Relaxed structures from a DFT study of an O vacancy near the interface of amorphous HfO2 on amorphous Al2O3

They can include metastable forms and reference structures, such as a clean host or a free molecule. Learned potentials proposed many of the starting structures, and made any amorphous part.

A periodic cell (Al104Hf80O315, charge +2), relaxed in HSE06:
499
Lattice="11 11 0 -11 11 0 0 0 23.3476" pbc="T T T"
Al 3.339 7.156 0.032
O 0.778 4.5 0.147
O 0.769 15.49 0.139
Hf 0.098 6.546 0.214
Hf 0.083 17.54 0.231
Hf 1.255 20.474 0.219
Hf 1.219 9.481 0.368
O -8.674 11.229 0.403
Hf 4.692 13.251 0.421
O -1.333 3.081 0.488
O -3.662 7.379 0.478
O -1.334 14.096 0.492
O 3.75 16.341 0.491
O 3.795 5.456 0.555
O 7.131 7.277 0.607
O 2.432 11.149 0.553
Hf -6.158 9.63 0.67
Hf -2.843 12.867 0.743
Hf -6.371 13.304 0.699
Hf 8.175 12.831 0.786
Hf 4.562 9.993 0.988
O -0.781 8.275 1.144
Hf -2.73 8.983 1.056
Hf 8.111 8.951 1.102
O 1.81 18.583 1.103
O -6.462 7.62 1.2
O 1.802 7.593 1.183
O -0.886 19.233 1.162
O 4.47 7.815 1.348
O -3.558 5.056 1.532
O 8.627 10.98 1.474
O -2.319 11.054 1.468
O -3.433 16.012 1.514
O 0.911 1.889 1.661
O -4.532 9.777 1.744
O 1.014 12.92 1.676
Hf 5.465 5.891 1.809
O 6.364 9.823 1.826
Hf -5.69 5.694 1.892
O -0.776 5.665 1.996
O 4.416 12.1 1.992
O 5.056 14.683 1.966
O -5.778 14.851 2.017
O -0.746 16.658 2.005
Hf 0.095 3.775 2.131
Hf 0.138 14.752 2.121
O -7.41 9.914 2.169
O 1.015 20.808 2.314
O 0.93 9.852 2.39
O -4.062 12.679 2.488
O 3.469 9.905 2.65
Hf -8.765 11.541 2.563
O -6.95 12.601 2.55
O 7.086 12.753 2.619
Hf 2.377 11.689 2.756
Hf -8.042 8.056 2.928
O 1.67 15.415 3.047
O 1.653 4.33 3.109
Hf 2.988 7.957 3.08
Hf -0.236 8.278 3.164
O 8.501 9.023 3.173
O -2.442 9.051 3.155
Hf -2.485 16.292 3.24
Hf -0.283 19.312 3.162
Hf -2.558 5.281 3.26
Hf -3.488 10.906 3.325
O 3.909 17.331 3.319
O 4.008 6.238 3.391
Hf 7.471 10.902 3.39
O -4.295 17.489 3.439
O -1.435 3.51 3.49
O -4.381 6.466 3.481
O -1.394 14.508 3.506
O 1.281 7.119 3.711
Hf 5.317 13.622 3.703
Hf -5.468 13.758 3.706
O 1.294 18.219 3.682
O 3.516 12.826 4.138
O -1.565 6.947 4.177
O -3.827 14.969 4.247
O -1.51 17.955 4.199
O -3.851 3.999 4.317
O -9.44 11.9 4.429
O -1.954 11.632 4.459
O 9.069 11.615 4.462
O 1.297 11.867 4.458
Hf 2.614 5.147 4.626
O 4.55 15.281 4.58
Hf 2.593 16.221 4.598
Hf 7.503 7.926 4.742
Hf -3.519 7.963 4.692
O -7.712 8.911 4.669
O -4.572 9.822 4.653
O -6.505 15.109 4.696
O 6.46 9.768 4.777
O 3.265 8.56 4.941
O -0.165 20.24 4.921
O -0.17 9.124 4.974
Hf 8.434 13.547 5.038
Hf -2.447 13.567 5.09
O -4.388 12.644 5.163
O 6.509 12.58 5.159
Hf -0.071 0.19 5.437
Hf -0.179 11.076 5.486
Hf -5.303 5.64 5.625
O 1.949 14.558 5.592
O 2.015 3.456 5.665
Hf -5.31 16.578 5.676
O -3.293 6.153 5.817
O 5.776 7.593 5.827
O -5.285 7.697 5.758
O -6.712 11.514 5.841
O -3.271 17.049 5.778
Hf -6.334 9.427 5.909
O 1.295 6.013 6.044
Hf 4.667 9.297 6.038
O 1.302 17.082 6.046
O -0.984 5.102 6.138
Hf -0.511 7.182 6.107
O 4.206 11.275 6.089
Hf 2.654 12.65 6.102
O -0.955 16.074 6.146
Hf -0.498 18.191 6.122
O -0.634 2.138 6.169
O -2.41 8.654 6.184
O -0.669 13.092 6.203
O -2.345 19.579 6.225
O 3.799 5.924 6.429
O 3.789 17.009 6.376
Hf -8.295 12.673 6.466
O 1.431 11.021 6.839
O -2.864 3.184 6.904
O -9.55 11.046 6.864
O -2.893 14.182 6.933
Hf 0.61 4.141 6.998
O 4.364 13.81 7.007
Hf 0.655 15.144 7.026
Hf -5.224 12.332 7.146
O -6.603 13.881 7.091
Hf 5.677 12.24 7.204
O 0.907 8.193 7.32
O 9.945 10.67 7.335
O 0.902 19.24 7.313
O -1.075 10.606 7.396
O -4.763 5.007 7.483
Hf -2.612 5.13 7.489
Hf 7.968 9.854 7.549
O 7.759 11.835 7.523
O -4.744 16.023 7.535
Hf -2.58 16.113 7.507
Hf -3.064 9.852 7.571
O -5.125 10.239 7.574
O -3.204 11.838 7.554
Hf 2.533 6.966 7.662
O -7.311 8.784 7.717
O 5.923 10.115 7.68
Hf 2.543 18.005 7.656
O 3.712 8.697 7.83
O 1.6 13.429 7.839
O -1.445 6.952 7.866
O -1.402 17.905 7.886
O 1.52 2.469 7.953
Hf -1.548 1.821 8.076
Hf -1.503 12.8 8.127
O -0.93 3.836 8.424
O 1.516 5.323 8.395
Hf 0.653 9.931 8.376
O -0.914 14.814 8.439
O 1.525 16.357 8.39
Hf 0.611 20.958 8.393
O -7.298 11.812 8.477
O 3.881 11.782 8.675
Hf -6.071 15.046 8.736
Hf 4.908 15.016 8.651
O 6.02 13.342 8.945
O -4.993 13.314 8.974
O 4.14 5.9 9.342
O 4.146 16.892 9.286
O -0.028 0.796 9.397
O -2.637 9.242 9.361
O 8.405 9.26 9.35
Hf 4.283 9.919 9.429
Hf -6.771 9.964 9.357
O -0.009 11.795 9.382
O -2.637 5.488 9.536
Hf 2.23 12.649 9.617
O -2.631 16.478 9.554
O 3.199 3.518 9.711
O 2.129 10.339 9.747
Hf -8.836 12.693 9.704
O 3.19 14.512 9.67
O -8.89 10.364 9.751
Hf -1.584 7.337 9.875
O 2.227 7.312 9.906
O -5.254 8.485 9.931
O -0.016 8.684 9.923
Hf -1.575 18.331 9.884
O 2.288 18.337 9.882
O 0.007 19.675 9.928
O -2.113 2.187 9.985
O 5.789 8.455 10.026
O -2.107 13.186 10.012
Hf 2.189 5.241 10.29
Hf 2.219 16.234 10.271
O -5.194 10.946 10.354
O 5.838 10.936 10.437
Hf -1.421 4.062 10.522
Hf -1.409 15.069 10.546
O 0.811 3.771 10.571
O 0.797 14.829 10.576
Hf -6.477 7.17 10.836
O -5.368 14.957 10.824
O 5.616 14.975 10.788
Hf 4.538 7.145 10.901
Hf -5.378 12.864 10.923
Hf 5.6 12.882 10.899
O -0.486 6.041 11.011
Hf -3.795 9.607 11.045
O -0.497 17.057 11.03
Hf 7.245 9.604 11.061
O -7.368 8.995 11.203
O 3.627 8.955 11.236
O -7.289 12.461 11.221
Hf -0.84 0.86 11.325
Hf -0.823 11.857 11.322
O 3.709 12.507 11.253
Hf 1.513 8.895 11.364
Hf 1.523 19.907 11.372
O -2.652 7.888 11.484
O -2.639 18.872 11.49
O 1.269 1.447 11.628
O 1.28 12.459 11.576
O -2.801 11.282 11.753
O 8.223 11.288 11.769
O -2.768 4.434 12.035
Al -4.495 4.767 12.043
O 3.199 5.955 12.011
O -4.872 6.51 11.991
O 6.14 6.482 12.038
O 3.203 16.975 11.984
O -0.841 2.725 12.115
O -0.026 10.118 12.104
O -0.826 13.715 12.124
O -2.76 15.425 12.067
Al -4.486 15.744 12.09
O -0.019 21.123 12.108
Al 0.876 14.19 12.232
Al 0.863 3.188 12.252
Al -8.259 12.208 12.742
Al 2.728 12.211 12.732
O -4.54 13.07 12.739
O 6.452 13.073 12.718
Al -0.266 6.27 12.773
O 1.102 7.445 12.822
Al -0.26 17.272 12.787
O 1.111 18.449 12.819
Al -3.536 7.329 12.963
O -4.202 9.094 12.977
O 6.836 9.088 12.993
Al -3.516 18.325 12.981
O 0.638 4.779 13.116
O 0.635 15.778 13.121
O -8.878 10.461 13.228
O 2.115 10.451 13.207
Al -2.901 12.308 13.349
Al 8.095 12.329 13.344
O 2.24 2.909 13.372
O 2.228 13.903 13.37
O -1.948 6.334 13.55
Al 2.727 6.599 13.634
O -6.75 11.64 13.636
O -1.944 17.334 13.568
Al 2.739 17.599 13.621
O 4.229 11.639 13.653
O -1.19 11.725 13.658
O 9.818 11.745 13.663
O -4.429 4.615 13.835
Al -10.672 10.674 13.877
Al 0.325 10.657 13.877
O -4.435 15.569 13.874
Al -2.645 4.543 13.961
O -7.475 8.199 13.99
O 3.529 8.183 13.993
Al -2.641 15.524 13.986
Al -5.382 12.528 14.226
Al 5.607 12.53 14.21
O -2.384 2.81 14.293
Al -7.427 10.019 14.268
Al 3.561 10.009 14.258
O -2.384 13.787 14.301
O 4.359 5.851 14.492
O -3.995 11.443 14.542
O 7.006 11.457 14.53
O 4.364 16.87 14.46
Al 1.508 4.089 14.691
O -4.261 7.323 14.729
O 6.741 7.302 14.738
Al -4.186 9.671 14.661
Al 6.819 9.689 14.666
Al 1.502 15.078 14.687
O 0.848 1.197 14.899
Al -0.797 2.115 14.914
O 0.842 12.184 14.89
Al -0.796 13.098 14.914
Al -6.127 7.529 15.014
Al 4.88 7.52 15.022
O 1.937 5.835 15.081
Al -5.633 15.594 15.148
Al 5.379 15.617 15.112
O 1.948 16.826 15.069
O -0.195 9.619 15.206
O -0.195 20.63 15.204
O -0.181 3.803 15.348
O -5.844 9.497 15.298
O 5.159 9.488 15.283
O -0.189 14.791 15.347
O -5.797 13.773 15.425
O 5.218 13.817 15.373
O -2.789 9.162 15.617
O 8.213 9.162 15.619
O -2.592 5.204 15.793
O -7.913 10.841 15.781
O 3.045 10.789 15.772
O -2.591 16.184 15.796
Al -2.799 7.286 15.883
Al -2.801 18.284 15.881
O 2.391 3.198 15.996
Al 2.177 12.328 16.035
Al -8.823 12.353 16.045
O 2.384 14.181 15.989
O -1.024 7.064 16.2
O -1.03 18.06 16.196
Al 9.31 10.398 16.349
O -1.392 12.185 16.315
O 9.617 12.196 16.308
Al -0.765 5.181 16.436
Al -1.709 10.392 16.365
Al -0.774 16.167 16.433
Al 0.047 8.443 16.497
Al 0.04 19.437 16.486
O -6.7 7.319 16.674
O 4.309 7.339 16.689
Al 2.266 6.251 16.816
Al 2.256 17.237 16.806
O -5.165 15.881 16.888
O 5.841 15.886 16.866
Al -6.666 10.309 17.009
Al 4.346 10.301 16.978
Al 5.502 13.407 17.137
O 1.61 18.906 17.133
O 1.614 7.911 17.154
Al -5.504 13.384 17.194
Al -3.376 4.669 17.332
O 5.288 11.736 17.264
Al -3.379 15.659 17.335
O 0.71 16.478 17.343
O 0.722 5.485 17.357
O -5.681 11.705 17.437
O -3.769 13.845 17.361
O 7.242 13.854 17.362
O -3.646 7.178 17.482
O -3.638 18.145 17.482
O -0.663 9.681 17.625
O -3.01 10.961 17.644
O 8.016 10.959 17.619
Al -2.515 12.639 17.561
Al 8.493 12.643 17.558
O -0.654 20.68 17.622
O 2.475 12.532 17.74
Al 2.543 3.392 17.78
Al -5.392 7.611 17.797
Al 5.623 7.623 17.808
O -8.505 12.55 17.751
Al 2.522 14.37 17.777
O -1.416 4.385 17.939
O 3.188 5.18 17.91
O -1.436 15.385 17.945
O 3.175 16.165 17.903
O -5.517 9.32 18.02
O 5.541 9.344 18.004
O -8.058 10.064 18.201
O 2.979 10.054 18.196
O -6.606 14.17 18.426
O 4.401 14.158 18.395
Al 4.891 15.972 18.432
Al 4.9 4.989 18.464
Al 2.124 8.649 18.682
Al 6.885 10.225 18.705
Al -4.219 10.293 18.709
Al 2.103 19.641 18.664
O 1.152 14.52 18.946
O 1.184 3.526 18.956
Al 0.167 5.015 19.027
Al 0.135 16.017 19.017
O -1.877 2.053 19.123
O -3.383 5.141 19.072
O -1.925 13.066 19.134
O -3.41 16.116 19.079
O -5.67 6.567 19.16
O 5.341 6.593 19.182
Al -0.302 10.373 19.212
Al -8.307 11.496 19.242
Al 2.691 11.488 19.236
Al -0.31 21.361 19.222
Al -3.023 7.009 19.277
Al -3.003 17.953 19.276
O -1.312 6.966 19.522
O 7.63 8.825 19.519
O -10.14 11.612 19.547
O 0.864 11.62 19.547
O -1.288 17.873 19.525
Al -2.19 3.843 19.576
O -3.485 8.886 19.555
Al -2.216 14.836 19.602
O 0.688 8.993 19.664
O 0.677 19.973 19.665
O 1.108 17.236 19.932
O 3.064 18.893 19.904
O 1.095 6.243 19.974
O 3.05 7.904 19.954
O 6.703 11.416 20.08
Al 1.006 2.281 20.186
O -4.338 11.395 20.187
Al 1.022 13.285 20.194
O 5.367 15.413 20.248
O -8.247 12.955 20.306
O 2.771 12.97 20.265
O -5.677 15.447 20.285
Al 0.002 7.568 20.445
O -1.548 10.811 20.351
O 9.439 10.772 20.369
Al -7.042 14.209 20.387
Al 4.001 14.185 20.353
Al 0.01 18.537 20.443
O -0.74 4.235 20.527
O -7.149 10.603 20.537
O 3.783 10.627 20.54
Al -2.774 12.284 20.521
Al 8.259 12.278 20.515
O -0.755 15.216 20.543
Al 2.691 17.267 20.721
Al 2.677 6.3 20.784
Al -5.254 6.062 20.945
O -3.206 14.047 20.887
O 7.846 14.039 20.862
Al 5.721 6.088 20.986
O -3.738 6.993 21.02
O -3.717 17.956 21.044
O 2.963 4.52 21.135
Al -7.005 8.848 21.099
Al 3.98 8.877 21.149
O 2.986 15.494 21.072
Al 7.246 8.699 21.229
Al 5.29 11.29 21.243
Al -3.756 8.731 21.285
Al -5.777 11.416 21.346
O -5.949 13.239 21.392
O 5.08 13.232 21.413
O 5.667 9.364 21.539
Al 6.391 14.483 21.643
O -6.675 6.917 21.662
O 4.327 6.964 21.721
Al -4.666 14.481 21.682
O -5.361 9.333 21.829
O 0.469 2.427 21.885
O 0.493 13.408 21.901
Al 9.52 10.615 22.112
Al -1.395 10.687 22.081
O 0.111 8.075 22.159
O 0.124 19.085 22.154
Al -0.628 3.89 22.332
O -2.493 12.042 22.29
O 8.459 11.997 22.295
Al -0.613 14.865 22.335
O -4.588 5.102 22.384
O 1.967 6.342 22.446
O 8.398 9.288 22.44
O -2.538 9.38 22.402
O -4.617 16.101 22.425
O 1.941 17.286 22.377
O -1.519 5.543 22.707
O -7.88 8.889 22.703
O -1.517 16.57 22.698
O 3.15 8.961 22.804
Al 2.503 15.497 22.84
Al 2.547 4.575 22.919
O 0.127 10.955 22.874
O 0.043 21.916 22.866
O 5.197 11.382 23.024
O -5.939 11.461 23.187
O 2.826 13.749 23.197
Al -3.199 16.783 23.241
Al 1.265 1.566 23.25
Al -3.204 5.786 23.256
Al 1.354 12.521 23.275
O -4.479 13.7 23.326
O 6.617 13.728 23.307
O -8.138 13.832 23.31
Al 3.319 18.041 23.295

A periodic cell (Al104Hf80O315, charge +1, net moment 1 μB), relaxed in HSE06:
499
Lattice="11 11 0 -11 11 0 0 0 23.3476" pbc="T T T"
Al 3.33 7.154 0.04
O 0.745 4.522 0.13
O -3.758 7.661 0.074
O 0.783 15.507 0.135
Hf 0.062 6.564 0.232
Hf 0.082 17.552 0.228
Hf 1.266 20.487 0.219
Hf 1.238 9.503 0.35
O -8.692 11.25 0.368
Hf 4.705 13.219 0.42
O -1.364 3.101 0.477
O 2.459 11.163 0.54
O -1.295 14.126 0.502
O 3.715 16.355 0.536
O 3.772 5.445 0.55
O 7.127 7.268 0.599
Hf -6.412 13.325 0.633
Hf -6.127 9.616 0.69
Hf 8.196 12.799 0.782
Hf -2.812 12.916 0.756
Hf 4.555 9.976 1.013
Hf 8.103 8.934 1.106
Hf -2.743 9.099 1.104
O 1.798 18.589 1.114
O -6.455 7.61 1.225
O 1.784 7.617 1.18
O -0.866 8.243 1.17
O -0.906 19.225 1.158
O 4.456 7.795 1.364
O -3.605 5.396 1.453
O 8.634 10.954 1.478
O -2.364 11.069 1.452
O -3.429 15.995 1.507
O 0.879 1.893 1.637
O 1.037 12.941 1.668
Hf 5.444 5.845 1.82
O 6.357 9.81 1.848
O -4.574 9.786 1.866
O 5.088 14.663 1.947
Hf 5.264 16.68 1.935
O -0.802 5.635 1.973
O 4.428 12.067 1.996
O -5.79 14.818 1.982
O -0.729 16.677 1.998
Hf 0.095 3.781 2.126
O -7.457 9.909 2.121
Hf 0.158 14.776 2.123
O 0.851 9.94 2.329
O 0.986 20.819 2.299
Hf -8.775 11.554 2.531
O -6.987 12.61 2.453
O 3.402 9.874 2.641
O 7.1 12.739 2.61
O -3.812 12.873 2.578
Hf 2.378 11.701 2.749
Hf -8.046 8.081 2.953
O 1.694 15.437 3.047
O 1.642 4.337 3.126
Hf 2.96 7.914 3.102
Hf -2.559 5.33 3.2
Hf -0.287 8.407 3.175
O 8.499 9.014 3.179
O -2.488 9.078 3.197
Hf -2.487 16.288 3.233
Hf -0.289 19.314 3.156
O 3.991 6.189 3.39
Hf 7.48 10.894 3.4
Hf -3.591 10.997 3.439
O 3.896 17.358 3.358
O -4.294 17.478 3.437
O -1.451 3.524 3.45
O -4.401 6.481 3.545
O -1.357 14.547 3.514
O 1.195 7.229 3.705
Hf -5.427 13.629 3.654
Hf 5.34 13.623 3.702
O 1.298 18.248 3.712
O -1.567 6.951 4.149
O 3.536 12.832 4.131
O -1.509 17.947 4.198
O -3.844 3.999 4.251
O -3.817 15.017 4.309
O -9.447 11.869 4.397
O 9.082 11.624 4.45
O -1.934 11.685 4.498
O 1.317 11.887 4.454
O 4.566 15.295 4.554
Hf 2.597 16.23 4.613
Hf 2.701 5.018 4.656
Hf 7.504 7.913 4.749
Hf -3.468 7.965 4.75
O -7.626 8.951 4.662
O -6.461 15.018 4.698
O 6.473 9.762 4.796
O 3.273 8.528 4.95
O -0.172 20.241 4.917
Hf -2.549 2.563 5.002
O -0.188 9.194 4.993
O -4.359 9.87 5.018
O 6.528 12.578 5.145
Hf -2.423 13.614 5.096
O -4.319 12.677 5.232
Hf -0.054 0.188 5.424
Hf -0.183 11.134 5.486
Hf -5.288 5.652 5.612
O 1.968 14.558 5.594
Hf -5.255 16.514 5.649
O 2.033 3.376 5.68
O -3.272 6.125 5.822
O 5.765 7.555 5.795
O -5.259 7.699 5.798
O -3.249 17.074 5.816
O -6.672 11.517 5.885
O 1.349 5.961 6.009
Hf 4.685 9.271 6.034
Hf -6.295 9.435 5.979
O -0.96 5.063 6.087
Hf -0.467 7.147 6.071
O 4.221 11.258 6.078
Hf 2.676 12.648 6.096
O 1.303 17.077 6.055
Hf -0.499 18.186 6.124
O -0.619 2.134 6.161
O -0.624 13.147 6.233
O -0.95 16.071 6.155
O -2.337 19.581 6.226
O -2.297 8.524 6.26
O 3.84 5.856 6.42
O 3.796 17.01 6.379
Hf -8.259 12.64 6.538
O 1.448 11.033 6.84
O -2.855 3.167 6.877
O -9.541 11.026 6.861
Hf 0.615 4.112 6.981
O 4.382 13.799 6.991
O -2.861 14.178 6.975
Hf 0.659 15.128 7.025
O -6.594 13.878 7.128
Hf 5.686 12.227 7.196
Hf -5.18 12.354 7.153
O 0.944 8.172 7.282
O 9.951 10.672 7.342
O 0.91 19.236 7.315
O -1.077 10.617 7.375
O -4.751 4.991 7.469
Hf -2.587 5.106 7.471
Hf -3.082 9.846 7.482
O 7.759 11.825 7.528
O -4.722 15.997 7.537
Hf -2.566 16.113 7.529
Hf 2.563 6.926 7.629
Hf 7.979 9.847 7.554
O -3.193 11.831 7.602
O -7.31 8.784 7.738
O 5.93 10.097 7.68
O -5.153 10.271 7.677
Hf 2.546 17.998 7.663
O 3.733 8.665 7.825
O 1.628 13.43 7.84
O -1.329 6.837 7.866
O -1.388 17.91 7.898
O 1.503 2.458 7.978
Hf -1.543 1.808 8.062
Hf -1.498 12.804 8.134
Hf 0.654 9.915 8.334
O -0.928 3.826 8.411
O 1.535 5.299 8.376
O 1.541 16.346 8.394
Hf 0.616 20.952 8.399
O -7.348 11.827 8.512
O -0.89 14.829 8.462
Hf 4.924 15.013 8.642
O 3.893 11.767 8.663
Hf -6.064 15.052 8.742
O 6.025 13.333 8.939
O -4.995 13.313 9.004
O 4.129 5.91 9.326
O -2.685 9.191 9.273
O 4.166 16.883 9.294
O -0.034 0.787 9.407
O 8.41 9.259 9.36
Hf 4.288 9.903 9.414
Hf -6.77 9.981 9.382
O 0.005 11.785 9.373
O -2.654 5.477 9.522
Hf 2.24 12.628 9.603
O -2.626 16.484 9.569
O 3.204 3.522 9.731
O 2.13 10.318 9.72
Hf -8.86 12.711 9.739
O 3.207 14.496 9.665
Hf -1.586 7.324 9.834
O -8.902 10.355 9.774
O 2.198 7.303 9.898
O -5.265 8.491 9.946
O -0.036 8.689 9.892
Hf -1.57 18.332 9.895
O 2.308 18.324 9.894
O 0.015 19.665 9.931
O -2.119 2.183 9.971
O 5.792 8.45 10.027
O -2.082 13.19 10.019
Hf 2.172 5.241 10.283
Hf 2.248 16.219 10.269
O -5.221 10.95 10.419
O 5.837 10.929 10.431
Hf -1.435 4.056 10.508
O 0.81 3.748 10.566
O 0.813 14.842 10.592
Hf -1.386 15.072 10.551
Hf -6.483 7.175 10.844
O -5.372 14.977 10.832
O 5.624 14.967 10.783
Hf 4.535 7.138 10.896
Hf -5.413 12.878 10.946
Hf 5.607 12.876 10.891
O -0.484 6.032 10.987
Hf -3.782 9.603 11.012
O -0.495 17.062 11.044
Hf 7.241 9.601 11.063
O 3.618 8.943 11.223
O -7.373 8.992 11.225
O 3.718 12.498 11.247
Hf -0.852 0.854 11.325
Hf 1.499 8.878 11.326
Hf -0.812 11.857 11.313
O -7.319 12.465 11.257
Hf 1.522 19.91 11.384
O -2.643 7.887 11.458
O -2.634 18.879 11.503
O 1.29 12.46 11.563
O 1.24 1.439 11.661
O -2.788 11.276 11.731
O 8.212 11.292 11.773
O -2.773 4.433 12.027
Al -4.497 4.77 12.037
O 3.192 5.96 12.005
O -4.869 6.512 11.994
O 6.146 6.498 12.025
O 3.214 16.959 12.002
O -0.863 2.725 12.108
O -0.019 10.113 12.093
O -0.815 13.712 12.125
O -2.745 15.425 12.062
Al -4.465 15.764 12.074
O -0.039 21.113 12.112
Al 0.882 14.185 12.237
Al 0.841 3.189 12.259
Al 2.733 12.207 12.723
O -4.56 13.058 12.75
O 6.452 13.077 12.717
Al -0.273 6.269 12.751
O 1.096 7.443 12.809
Al -8.283 12.209 12.775
Al -0.252 17.27 12.797
O 1.119 18.443 12.834
Al -3.524 7.337 12.95
O -4.18 9.096 12.96
O 6.828 9.093 12.997
Al -3.518 18.33 12.988
O 0.622 4.781 13.111
O 0.626 15.767 13.137
O -8.888 10.438 13.214
O 2.106 10.481 13.225
Al -2.911 12.302 13.333
Al 8.093 12.337 13.346
O 2.225 2.921 13.372
O 2.219 13.883 13.386
O -1.949 6.331 13.529
Al 2.721 6.609 13.629
O 4.236 11.638 13.647
O -1.939 17.337 13.576
Al 2.746 17.594 13.636
O -6.792 11.653 13.698
O -1.193 11.724 13.65
O 9.811 11.746 13.667
O -4.434 4.613 13.831
Al 0.316 10.658 13.876
O -4.413 15.62 13.854
Al 0.32 21.667 13.873
Al -2.647 4.549 13.95
O -7.472 8.187 14.01
O 3.506 8.204 14
Al -2.63 15.526 13.977
Al 5.607 12.535 14.206
O -2.383 2.816 14.298
Al -7.452 10.001 14.281
Al 3.549 10.024 14.262
Al -5.395 12.52 14.264
O -2.395 13.786 14.289
O 4.359 5.89 14.466
O -3.991 11.437 14.529
O 7.005 11.464 14.536
O 4.363 16.878 14.509
Al -4.183 9.671 14.648
Al 1.513 4.076 14.694
O -4.25 7.332 14.731
O 6.735 7.31 14.742
Al 6.817 9.696 14.668
Al 1.483 15.067 14.695
O 0.856 1.188 14.885
Al -0.794 2.113 14.915
O 0.805 12.177 14.935
Al -0.827 13.086 14.929
Al -6.113 7.541 15.044
Al 4.869 7.548 15.021
O 1.942 5.824 15.078
Al -5.621 15.644 15.112
Al 5.388 15.619 15.12
O 1.936 16.817 15.076
O -0.199 9.609 15.197
O -0.204 20.625 15.202
O -0.178 3.799 15.347
O -5.838 9.497 15.293
O 5.155 9.495 15.287
O 5.217 13.816 15.376
O -5.801 13.861 15.351
O -0.208 14.781 15.361
O -2.797 9.168 15.625
O 8.211 9.163 15.618
O -2.596 5.212 15.788
O -7.994 10.742 15.8
O 3.049 10.804 15.779
O -2.599 16.185 15.798
Al -2.808 7.3 15.909
Al -2.805 18.285 15.881
O 2.384 3.167 16
Al 2.162 12.33 16.045
O 2.372 14.181 15.997
Al -8.821 12.307 16.055
O -1.029 7.065 16.195
O -1.033 18.061 16.202
Al 9.314 10.393 16.345
O -1.474 12.166 16.313
O 9.626 12.192 16.311
Al -0.771 5.177 16.429
Al -1.725 10.379 16.383
Al -0.792 16.162 16.438
Al 0.049 8.438 16.485
Al 0.044 19.437 16.487
O 4.307 7.341 16.687
O -6.631 7.393 16.721
Al 2.251 6.242 16.815
Al 2.213 17.219 16.811
O -5.18 15.877 16.882
O 5.865 15.893 16.863
Al -6.632 10.3 16.986
Al 4.343 10.298 16.984
O 1.614 7.908 17.15
O -5.768 11.789 17.109
Al 5.497 13.397 17.136
Al -5.539 13.454 17.114
O 1.617 18.902 17.131
Al -3.356 4.631 17.32
O 5.287 11.728 17.287
O -3.793 13.843 17.35
Al -3.392 15.651 17.33
O 0.703 5.492 17.36
O 7.239 13.831 17.354
O 0.69 16.475 17.352
O -3.612 7.24 17.534
O -3.644 18.147 17.48
O -0.65 9.678 17.621
O 8.018 10.951 17.615
Al -2.585 12.598 17.582
Al 8.499 12.632 17.559
O -0.651 20.678 17.62
O -3.005 10.901 17.74
O 2.473 12.533 17.748
Al 2.519 3.372 17.784
Al 5.617 7.616 17.81
O -8.546 12.53 17.766
Al 2.532 14.372 17.78
O -1.432 4.354 17.914
O 3.171 5.17 17.901
Al -5.349 7.679 17.857
O 3.184 16.184 17.887
O 5.537 9.337 18.009
O -1.444 15.391 17.951
O -5.434 9.404 18.093
O -8.002 10.057 18.225
O 2.972 10.051 18.197
O -6.624 14.161 18.418
O 4.393 14.168 18.372
Al 4.904 15.992 18.412
Al 4.879 4.981 18.46
Al 2.12 8.644 18.682
Al 6.886 10.22 18.703
Al 2.135 19.64 18.657
Al -4.062 10.152 18.914
O 1.156 3.533 18.959
Al 0.148 5.044 19.038
O -3.381 5.118 19.049
O 1.164 14.532 18.951
Al 0.123 16.017 19.027
O -1.878 2.043 19.128
O -1.945 13.076 19.12
O -3.421 16.121 19.069
O -5.641 6.577 19.182
O 5.321 6.582 19.179
Al -0.292 10.381 19.205
Al 2.7 11.487 19.24
Al -0.304 21.347 19.222
Al -3.005 6.954 19.335
Al -8.307 11.486 19.258
Al -2.999 17.949 19.268
O -1.28 6.907 19.521
O 7.637 8.819 19.513
O -1.282 17.869 19.521
Al -2.193 3.829 19.57
O -10.14 11.596 19.568
O 0.874 11.624 19.557
Al -2.228 14.841 19.592
O 0.694 19.962 19.647
O 0.683 8.992 19.663
O -3.479 8.75 19.801
O 1.113 17.23 19.935
O 3.079 18.892 19.913
O 1.11 6.255 19.972
O 3.052 7.913 19.955
O 6.706 11.414 20.077
Al 0.993 2.278 20.18
O -4.324 11.402 20.22
Al 1.038 13.293 20.193
O 5.381 15.389 20.211
O -1.55 10.823 20.319
O -8.259 12.96 20.303
O 2.785 12.975 20.262
O -5.684 15.434 20.281
O 9.436 10.752 20.361
Al -7.053 14.208 20.394
Al 4.014 14.186 20.353
Al 0.018 18.538 20.438
O -0.766 4.265 20.525
Al 0.009 7.57 20.458
O 3.784 10.627 20.541
Al -2.767 12.311 20.529
Al 8.264 12.266 20.519
O -0.766 15.214 20.539
O -7.148 10.608 20.567
Al 2.692 17.275 20.731
Al 2.683 6.31 20.788
Al -5.295 6.011 20.948
O 7.854 14.035 20.875
O -3.232 14.063 20.864
Al 5.715 6.077 20.98
O -3.722 17.943 21.03
O 2.956 4.53 21.126
O -3.674 6.787 21.098
Al -6.994 8.85 21.119
Al 3.985 8.876 21.149
O 3.013 15.505 21.081
Al 7.249 8.683 21.222
Al 5.298 11.273 21.245
Al -5.759 11.392 21.376
O -5.979 13.24 21.435
O 5.085 13.223 21.424
O 5.673 9.355 21.512
Al -3.735 8.521 21.614
O -6.669 6.916 21.677
O 4.326 6.96 21.72
Al -4.673 14.475 21.689
Al 6.399 14.458 21.67
O 0.426 2.44 21.868
O -5.363 9.326 21.864
O 0.522 13.438 21.896
Al 9.52 10.585 22.103
Al -1.353 10.743 22.054
O 0.119 19.096 22.145
O 0.109 8.099 22.169
Al -0.669 3.92 22.329
O 8.46 11.97 22.29
O -2.398 12.127 22.272
Al -0.598 14.879 22.334
O -4.709 5.056 22.426
O 1.956 6.357 22.445
O 8.39 9.27 22.439
O -2.468 9.477 22.444
O -4.627 16.095 22.426
O 1.946 17.3 22.377
O -1.558 5.598 22.697
O -7.877 8.882 22.715
O -1.518 16.574 22.693
O 3.166 8.962 22.807
O 0.178 10.99 22.838
Al 2.513 15.505 22.848
Al 2.511 4.589 22.903
O 0.034 21.912 22.855
O 5.208 11.35 23.026
Al -3.297 5.958 23.061
Al 1.236 1.579 23.226
O -5.921 11.451 23.209
O 2.851 13.758 23.197
Al -3.203 16.776 23.241
O 2.804 2.844 23.273
Al 1.375 12.535 23.267
O -4.465 13.68 23.323
O 6.635 13.698 23.322
Al 3.311 18.051 23.318
